Relaxed surfaces of TaAlMn (Cmcm)

Miller indices refer to the conventional cell with roughly a = 4.9 Å, b = 8.8 Å, c = 8.3 Å. A slab's termination, or an adsorbate's site, needn't be the most stable one. Unless it was free, the lattice is the bulk crystal's, which may come from another functional.

A (100) slab with H added as an adsorbate (32 Al, 1 H, 32 Mn and 32 Ta atoms, net moment 0.2 μB), relaxed in RPBE with the first 52 atoms held:
97
Lattice="8.2172 0 0 0 17.4561 0 0 0 24.8546" pbc="T T F"
Mn 6.163 0.359 6.143
Mn 2.054 8.314 6.148
Mn 6.163 9.087 6.143
Mn 2.054 17.042 6.148
Al 6.163 2.75 7.383
Al 0.016 4.33 7.385
Al 4.093 4.33 7.385
Al 2.054 5.931 7.426
Al 6.163 11.478 7.383
Al 0.016 13.058 7.385
Al 4.093 13.058 7.385
Al 2.054 14.659 7.426
Ta 4.638 7.323 7.647
Ta 7.688 7.323 7.647
Ta 4.638 16.051 7.647
Ta 7.688 16.051 7.647
Ta 0.528 1.381 7.653
Ta 3.58 1.381 7.653
Ta 0.528 10.109 7.653
Ta 3.58 10.109 7.653
Mn 2.054 3.519 8.543
Mn 6.163 5.133 8.547
Mn 2.054 12.247 8.543
Mn 6.163 13.861 8.547
Mn 6.163 0.633 8.668
Mn 2.054 8.057 8.674
Mn 6.163 9.361 8.668
Mn 2.054 16.785 8.674
Ta 4.634 2.891 9.911
Ta 7.691 2.891 9.911
Ta 0.511 5.793 9.918
Ta 3.597 5.793 9.918
Ta 4.634 11.619 9.911
Ta 7.691 11.619 9.911
Ta 0.511 14.521 9.918
Ta 3.597 14.521 9.918
Al 2.054 1.535 10.013
Al 6.163 7.144 10.024
Al 4.116 8.711 10.033
Al 8.21 8.711 10.033
Al 2.054 10.263 10.013
Al 6.163 15.872 10.024
Al 4.116 17.439 10.033
Al 8.21 17.439 10.033
Mn 2.054 3.696 11.034
Mn 2.054 12.424 11.034
Mn 6.163 5.004 11.097
Mn 6.163 13.732 11.097
Mn 6.163 0.618 11.321
Mn 2.054 8.038 11.258
Mn 6.163 9.346 11.321
Mn 2.054 16.766 11.258
Al 6.163 2.779 12.339
Al 0.007 4.33 12.32
Al 4.102 4.33 12.32
Al 2.054 5.895 12.325
Al 0.005 13.064 12.319
Al 4.103 13.064 12.319
Al 2.054 14.628 12.329
Ta 0.526 1.424 12.443
Ta 3.582 1.424 12.443
Ta 4.625 7.25 12.44
Ta 7.701 7.25 12.44
Ta 0.527 10.15 12.446
Ta 3.582 10.15 12.446
Al 6.163 11.501 12.351
Ta 4.621 15.979 12.434
Ta 7.705 15.979 12.434
Mn 2.054 3.68 13.684
Mn 6.163 4.983 13.677
Mn 2.054 12.407 13.672
Mn 6.163 13.714 13.689
Mn 6.163 0.797 13.809
Mn 2.054 7.894 13.793
Mn 2.054 16.64 13.803
Mn 6.163 9.506 13.857
Ta 4.64 2.931 14.7
Ta 7.686 2.931 14.7
Ta 0.532 5.712 14.707
Ta 3.576 5.712 14.707
Ta 4.599 11.683 14.704
Ta 7.727 11.684 14.704
Ta 0.532 14.46 14.704
Ta 3.577 14.459 14.704
Al 6.163 7.098 14.936
Al 0.015 8.675 14.943
Al 4.093 8.675 14.943
Al 6.163 15.849 14.921
Al 2.054 1.565 14.969
Al 2.054 10.287 14.962
Al 4.123 17.442 14.969
Al 8.203 17.442 14.969
H 6.163 10.536 15.294
Mn 2.054 3.951 16.214
Mn 6.163 4.716 16.207
Mn 2.054 12.677 16.2
Mn 6.163 13.482 16.225

A (100) slab with H added as an adsorbate (32 Al, 1 H, 32 Mn and 32 Ta atoms, net moment 0.6 μB), relaxed in RPBE with the first 52 atoms held:
97
Lattice="8.2172 0 0 0 17.4561 0 0 0 24.8546" pbc="T T F"
Mn 6.163 0.359 6.143
Mn 2.054 8.314 6.148
Mn 6.163 9.087 6.143
Mn 2.054 17.042 6.148
Al 6.163 2.75 7.383
Al 0.016 4.33 7.385
Al 4.093 4.33 7.385
Al 2.054 5.931 7.426
Al 6.163 11.478 7.383
Al 0.016 13.058 7.385
Al 4.093 13.058 7.385
Al 2.054 14.659 7.426
Ta 4.638 7.323 7.647
Ta 7.688 7.323 7.647
Ta 4.638 16.051 7.647
Ta 7.688 16.051 7.647
Ta 0.528 1.381 7.653
Ta 3.58 1.381 7.653
Ta 0.528 10.109 7.653
Ta 3.58 10.109 7.653
Mn 2.054 3.519 8.543
Mn 6.163 5.133 8.547
Mn 2.054 12.247 8.543
Mn 6.163 13.861 8.547
Mn 6.163 0.633 8.668
Mn 2.054 8.057 8.674
Mn 6.163 9.361 8.668
Mn 2.054 16.785 8.674
Ta 4.634 2.891 9.911
Ta 7.691 2.891 9.911
Ta 0.511 5.793 9.918
Ta 3.597 5.793 9.918
Ta 4.634 11.619 9.911
Ta 7.691 11.619 9.911
Ta 0.511 14.521 9.918
Ta 3.597 14.521 9.918
Al 2.054 1.535 10.013
Al 6.163 7.144 10.024
Al 4.116 8.711 10.033
Al 8.21 8.711 10.033
Al 2.054 10.263 10.013
Al 6.163 15.872 10.024
Al 4.116 17.439 10.033
Al 8.21 17.439 10.033
Mn 2.054 3.696 11.034
Mn 2.054 12.424 11.034
Mn 6.163 5.004 11.097
Mn 6.163 13.732 11.097
Mn 6.163 0.618 11.321
Mn 2.054 8.038 11.258
Mn 6.163 9.346 11.321
Mn 2.054 16.766 11.258
Al 6.163 2.781 12.341
Al 0.008 4.332 12.321
Al 4.1 4.332 12.321
Al 2.054 5.899 12.331
Al 6.163 11.507 12.341
Al 0.007 13.061 12.326
Al 4.102 13.061 12.326
Ta 0.526 1.428 12.448
Ta 3.583 1.428 12.448
Ta 4.62 7.247 12.435
Ta 7.706 7.247 12.435
Ta 0.527 10.148 12.443
Ta 3.582 10.148 12.443
Al 2.054 14.626 12.351
Ta 4.618 15.978 12.44
Ta 7.708 15.978 12.441
Mn 2.054 3.688 13.691
Mn 6.163 4.984 13.677
Mn 2.054 12.388 13.671
Mn 6.163 13.714 13.677
Mn 6.163 0.792 13.8
Mn 2.054 7.907 13.816
Mn 6.163 9.52 13.809
Mn 2.054 16.696 13.756
Ta 4.64 2.937 14.702
Ta 7.686 2.937 14.702
Ta 0.529 5.719 14.708
Ta 3.58 5.719 14.708
Ta 4.642 11.648 14.696
Ta 7.684 11.648 14.696
Ta 0.524 14.41 14.736
Ta 3.585 14.41 14.736
Al 6.163 7.106 14.926
Al 6.163 15.832 14.918
Al 2.054 1.574 14.981
Al 4.129 8.705 14.97
Al 8.197 8.705 14.97
Al 2.054 10.285 14.981
Al 4.127 17.441 14.961
Al 8.199 17.441 14.961
H 2.054 14.504 16.09
Mn 2.054 3.964 16.218
Mn 6.163 4.726 16.207
Mn 2.054 12.615 16.245
Mn 6.163 13.438 16.206

A (100) slab with H added as an adsorbate (32 Al, 1 H, 32 Mn and 32 Ta atoms, net moment 0.1 μB), relaxed in RPBE with the first 52 atoms held:
97
Lattice="8.2172 0 0 0 17.4561 0 0 0 24.8546" pbc="T T F"
Mn 6.163 0.359 6.143
Mn 2.054 8.314 6.148
Mn 6.163 9.087 6.143
Mn 2.054 17.042 6.148
Al 6.163 2.75 7.383
Al 0.016 4.33 7.385
Al 4.093 4.33 7.385
Al 2.054 5.931 7.426
Al 6.163 11.478 7.383
Al 0.016 13.058 7.385
Al 4.093 13.058 7.385
Al 2.054 14.659 7.426
Ta 4.638 7.323 7.647
Ta 7.688 7.323 7.647
Ta 4.638 16.051 7.647
Ta 7.688 16.051 7.647
Ta 0.528 1.381 7.653
Ta 3.58 1.381 7.653
Ta 0.528 10.109 7.653
Ta 3.58 10.109 7.653
Mn 2.054 3.519 8.543
Mn 6.163 5.133 8.547
Mn 2.054 12.247 8.543
Mn 6.163 13.861 8.547
Mn 6.163 0.633 8.668
Mn 2.054 8.057 8.674
Mn 6.163 9.361 8.668
Mn 2.054 16.785 8.674
Ta 4.634 2.891 9.911
Ta 7.691 2.891 9.911
Ta 0.511 5.793 9.918
Ta 3.597 5.793 9.918
Ta 4.634 11.619 9.911
Ta 7.691 11.619 9.911
Ta 0.511 14.521 9.918
Ta 3.597 14.521 9.918
Al 2.054 1.535 10.013
Al 6.163 7.144 10.024
Al 4.116 8.711 10.033
Al 8.21 8.711 10.033
Al 2.054 10.263 10.013
Al 6.163 15.872 10.024
Al 4.116 17.439 10.033
Al 8.21 17.439 10.033
Mn 2.054 3.696 11.034
Mn 2.054 12.424 11.034
Mn 6.163 5.004 11.097
Mn 6.163 13.732 11.097
Mn 6.163 0.618 11.321
Mn 2.054 8.038 11.258
Mn 6.163 9.346 11.321
Mn 2.054 16.766 11.258
Al 6.163 2.779 12.342
Al 0.007 4.331 12.321
Al 4.102 4.331 12.321
Al 2.054 5.897 12.33
Al 0.007 13.057 12.328
Al 4.101 13.057 12.328
Al 2.054 14.626 12.329
Ta 0.526 1.426 12.442
Ta 3.582 1.426 12.442
Ta 4.62 7.248 12.441
Ta 7.705 7.248 12.441
Ta 0.525 10.152 12.449
Ta 3.584 10.152 12.449
Al 6.163 11.506 12.364
Ta 4.622 15.982 12.438
Ta 7.704 15.982 12.438
Mn 2.054 3.682 13.685
Mn 6.163 4.981 13.684
Mn 2.054 12.413 13.681
Mn 6.163 13.733 13.669
Mn 6.163 0.793 13.81
Mn 2.054 7.909 13.797
Mn 6.163 9.474 13.778
Mn 2.054 16.638 13.806
Ta 4.635 2.933 14.702
Ta 7.691 2.933 14.702
Ta 0.531 5.717 14.709
Ta 3.578 5.717 14.709
Ta 4.633 11.692 14.734
Ta 7.693 11.692 14.734
Ta 0.534 14.459 14.7
Ta 3.575 14.459 14.7
Al 6.163 7.102 14.942
Al 6.163 15.842 14.944
Al 2.054 1.566 14.969
Al 4.115 8.708 14.965
Al 8.211 8.708 14.965
Al 2.054 10.302 14.953
Al 4.121 17.442 14.97
Al 8.205 17.442 14.97
H 6.163 11.603 16.082
Mn 2.054 3.952 16.213
Mn 6.163 4.719 16.21
Mn 2.054 12.696 16.211
Mn 6.163 13.496 16.242

A (100) slab with S added as an adsorbate (32 Al, 32 Mn, 1 S and 32 Ta atoms, net moment 0.4 μB), relaxed in RPBE with the first 52 atoms held:
97
Lattice="8.2172 0 0 0 17.4561 0 0 0 24.8546" pbc="T T F"
Mn 6.163 0.359 6.143
Mn 2.054 8.314 6.148
Mn 6.163 9.087 6.143
Mn 2.054 17.042 6.148
Al 6.163 2.75 7.383
Al 0.016 4.33 7.385
Al 4.093 4.33 7.385
Al 2.054 5.931 7.426
Al 6.163 11.478 7.383
Al 0.016 13.058 7.385
Al 4.093 13.058 7.385
Al 2.054 14.659 7.426
Ta 4.638 7.323 7.647
Ta 7.688 7.323 7.647
Ta 4.638 16.051 7.647
Ta 7.688 16.051 7.647
Ta 0.528 1.381 7.653
Ta 3.58 1.381 7.653
Ta 0.528 10.109 7.653
Ta 3.58 10.109 7.653
Mn 2.054 3.519 8.543
Mn 6.163 5.133 8.547
Mn 2.054 12.247 8.543
Mn 6.163 13.861 8.547
Mn 6.163 0.633 8.668
Mn 2.054 8.057 8.674
Mn 6.163 9.361 8.668
Mn 2.054 16.785 8.674
Ta 4.634 2.891 9.911
Ta 7.691 2.891 9.911
Ta 0.511 5.793 9.918
Ta 3.597 5.793 9.918
Ta 4.634 11.619 9.911
Ta 7.691 11.619 9.911
Ta 0.511 14.521 9.918
Ta 3.597 14.521 9.918
Al 2.054 1.535 10.013
Al 6.163 7.144 10.024
Al 4.116 8.711 10.033
Al 8.21 8.711 10.033
Al 2.054 10.263 10.013
Al 6.163 15.872 10.024
Al 4.116 17.439 10.033
Al 8.21 17.439 10.033
Mn 2.054 3.696 11.034
Mn 2.054 12.424 11.034
Mn 6.163 5.004 11.097
Mn 6.163 13.732 11.097
Mn 6.163 0.618 11.321
Mn 2.054 8.038 11.258
Mn 6.163 9.346 11.321
Mn 2.054 16.766 11.258
Al 0.007 4.331 12.312
Al 2.061 5.898 12.343
Al 6.165 11.507 12.342
Al 0.007 13.06 12.322
Al 4.102 13.059 12.321
Al 2.054 14.626 12.33
Ta 0.524 1.416 12.437
Al 6.156 2.778 12.357
Al 4.101 4.333 12.353
Ta 4.622 7.252 12.441
Ta 7.709 7.254 12.428
Ta 0.528 10.157 12.442
Ta 3.586 10.154 12.445
Ta 4.619 15.977 12.438
Ta 7.704 15.974 12.436
Ta 3.583 1.423 12.451
Mn 2.047 3.675 13.674
Mn 6.171 4.993 13.672
Mn 2.055 12.413 13.686
Mn 6.163 13.71 13.682
Mn 6.156 0.794 13.822
Mn 2.072 7.911 13.798
Mn 6.167 9.523 13.813
Mn 2.052 16.633 13.807
Ta 7.708 2.936 14.693
Ta 0.509 5.715 14.699
Ta 4.641 11.666 14.701
Ta 7.694 11.66 14.703
Ta 0.526 14.448 14.708
Ta 3.575 14.445 14.708
Ta 4.662 2.94 14.768
Ta 3.553 5.722 14.773
Al 6.17 7.11 14.92
Al 6.162 15.835 14.928
Al 2.048 1.563 14.956
Al 4.128 8.714 14.958
Al 8.213 8.708 14.956
Al 2.057 10.294 14.967
Al 4.116 17.433 14.956
Al 8.203 17.431 14.965
Mn 1.883 3.878 16.25
Mn 6.311 4.788 16.241
Mn 2.053 12.681 16.212
Mn 6.167 13.455 16.208
S 4.093 4.349 16.894

A (100) slab (32 Al, 32 Mn and 32 Ta atoms), relaxed in RPBE with the first 52 atoms held:
96
Lattice="8.2172 0 0 0 17.4561 0 0 0 24.8546" pbc="T T F"
Mn 6.163 0.359 6.143
Mn 2.054 8.314 6.148
Mn 6.163 9.087 6.143
Mn 2.054 17.042 6.148
Al 6.163 2.75 7.383
Al 0.016 4.33 7.385
Al 4.093 4.33 7.385
Al 2.054 5.931 7.426
Al 6.163 11.478 7.383
Al 0.016 13.058 7.385
Al 4.093 13.058 7.385
Al 2.054 14.659 7.426
Ta 4.638 7.323 7.647
Ta 7.688 7.323 7.647
Ta 4.638 16.051 7.647
Ta 7.688 16.051 7.647
Ta 0.528 1.381 7.653
Ta 3.58 1.381 7.653
Ta 0.528 10.109 7.653
Ta 3.58 10.109 7.653
Mn 2.054 3.519 8.543
Mn 6.163 5.133 8.547
Mn 2.054 12.247 8.543
Mn 6.163 13.861 8.547
Mn 6.163 0.633 8.668
Mn 2.054 8.057 8.674
Mn 6.163 9.361 8.668
Mn 2.054 16.785 8.674
Ta 4.634 2.891 9.911
Ta 7.691 2.891 9.911
Ta 0.511 5.793 9.918
Ta 3.597 5.793 9.918
Ta 4.634 11.619 9.911
Ta 7.691 11.619 9.911
Ta 0.511 14.521 9.918
Ta 3.597 14.521 9.918
Al 2.054 1.535 10.013
Al 6.163 7.144 10.024
Al 4.116 8.711 10.033
Al 8.21 8.711 10.033
Al 2.054 10.263 10.013
Al 6.163 15.872 10.024
Al 4.116 17.439 10.033
Al 8.21 17.439 10.033
Mn 2.054 3.696 11.034
Mn 2.054 12.424 11.034
Mn 6.163 5.004 11.097
Mn 6.163 13.732 11.097
Mn 6.163 0.618 11.321
Mn 2.054 8.038 11.258
Mn 6.163 9.346 11.321
Mn 2.054 16.766 11.258
Al 6.163 2.779 12.343
Al 0.007 4.331 12.322
Al 4.101 4.331 12.321
Al 2.054 5.898 12.331
Al 6.163 11.507 12.342
Al 0.007 13.059 12.321
Al 4.101 13.059 12.321
Al 2.054 14.626 12.331
Ta 0.526 1.424 12.444
Ta 3.583 1.424 12.444
Ta 4.62 7.249 12.437
Ta 7.706 7.249 12.437
Ta 0.526 10.152 12.444
Ta 3.582 10.152 12.444
Ta 4.62 15.977 12.437
Ta 7.706 15.976 12.437
Mn 2.054 3.681 13.686
Mn 6.162 4.986 13.68
Mn 2.054 12.409 13.687
Mn 6.163 13.714 13.68
Mn 6.163 0.795 13.813
Mn 2.054 7.909 13.807
Mn 6.163 9.523 13.812
Mn 2.054 16.637 13.807
Ta 4.637 2.933 14.703
Ta 7.689 2.934 14.702
Ta 0.529 5.719 14.708
Ta 3.579 5.719 14.708
Ta 4.637 11.661 14.702
Ta 7.689 11.662 14.702
Ta 0.529 14.446 14.708
Ta 3.58 14.446 14.708
Al 6.163 7.111 14.929
Al 6.163 15.839 14.928
Al 2.055 1.565 14.972
Al 4.124 8.712 14.97
Al 8.202 8.711 14.97
Al 2.054 10.293 14.972
Al 4.124 17.439 14.971
Al 8.202 17.44 14.971
Mn 2.053 3.956 16.212
Mn 6.164 4.728 16.207
Mn 2.055 12.683 16.213
Mn 6.163 13.455 16.207
